Relaxed structures from a DFT study of gaseous TaHF3; name: trifluorohydridotantalum

They can include metastable forms and fragments. An ion may have rearranged or come apart. Learned potentials proposed many of the starting structures.

The neutral form of TaHF3 (3 F, 1 H and 1 Ta atoms, doublet), relaxed in ωB97X-D3(BJ):
5
pbc="F F F"
Ta 0.034 -0.102 0.026
H 0.1 1.18 -1.172
F -0.93 0.067 1.631
F 1.821 0.081 0.541
F -1.025 -1.226 -1.026

The cation of TaHF3 (3 F, 1 H and 1 Ta atoms, charge +1, singlet), relaxed in ωB97X-D3(BJ):
5
pbc="F F F"
Ta 0.006 -0.054 0.035
H -0.162 1.393 -0.904
F -0.963 0.238 1.525
F 1.773 -0.209 0.346
F -0.655 -1.368 -1.003

The anion of TaHF3 (3 F, 1 H and 1 Ta atoms, charge -1, singlet), relaxed in ωB97X-D3(BJ):
5
pbc="F F F"
Ta 0.061 -0.104 -0.011
H 0.239 1.102 -1.394
F -0.631 -0.701 1.695
F 1.65 0.654 0.742
F -1.319 -0.951 -1.032
